Relaxed structures from a DFT study of gaseous GeMe2(NMe2); name: (dimethylamido)dimethylgermanium

They can include metastable forms and fragments. An ion may have rearranged or come apart. Learned potentials proposed many of the starting structures.

The neutral form of GeMe2(NMe2) (4 C, 1 Ge, 12 H and 1 N atoms, doublet), relaxed in ωB97X-D3(BJ):
18
pbc="F F F"
Ge 0.707 0.807 0.064
C 2.015 -0.121 1.204
H 2.588 0.623 1.778
H 1.484 -0.78 1.91
H 2.725 -0.723 0.618
C -0.395 1.989 1.188
H 0.263 2.659 1.762
H -0.983 1.38 1.893
H -1.08 2.609 0.593
C -1.692 -0.11 -1.191
N -0.432 -0.498 -0.587
C 0.123 -1.699 -1.179
H -2.087 0.798 -0.711
H -2.442 -0.911 -1.059
H -1.605 0.087 -2.279
H -0.574 -2.547 -1.047
H 1.071 -1.969 -0.691
H 0.314 -1.594 -2.267

The cation of GeMe2(NMe2) (4 C, 1 Ge, 12 H and 1 N atoms, charge +1, singlet), relaxed in ωB97X-D3(BJ):
18
pbc="F F F"
Ge 0.425 0.319 0.668
C 2.329 0.434 0.521
H 2.745 0.887 1.432
H 2.754 -0.572 0.388
H 2.602 1.049 -0.35
C -0.609 0.863 2.183
H 0.056 1.25 2.967
H -1.176 0.006 2.577
H -1.321 1.649 1.888
C -1.903 -0.475 -0.724
N -0.444 -0.336 -0.698
C 0.221 -0.793 -1.922
H -2.348 -0.117 0.215
H -2.178 -1.532 -0.863
H -2.322 0.111 -1.557
H 0.003 -1.859 -2.092
H 1.309 -0.666 -1.848
H -0.143 -0.216 -2.786

The anion of GeMe2(NMe2) (4 C, 1 Ge, 12 H and 1 N atoms, charge -1, singlet), relaxed in ωB97X-D3(BJ):
18
pbc="F F F"
Ge -0.809 -0.866 0.751
C -2.306 0.419 0.263
H -2.506 1.114 1.097
H -2.099 1.015 -0.646
H -3.228 -0.162 0.079
C -0.571 -1.609 -1.143
H 0.379 -2.166 -1.237
H -1.392 -2.32 -1.351
H -0.593 -0.828 -1.926
C 0.94 1.179 -0.437
N 0.643 0.449 0.766
C 1.856 -0.007 1.394
H 0.013 1.52 -0.925
H 1.511 0.585 -1.193
H 1.554 2.085 -0.224
H 1.615 -0.589 2.299
H 2.484 -0.664 0.739
H 2.509 0.844 1.695
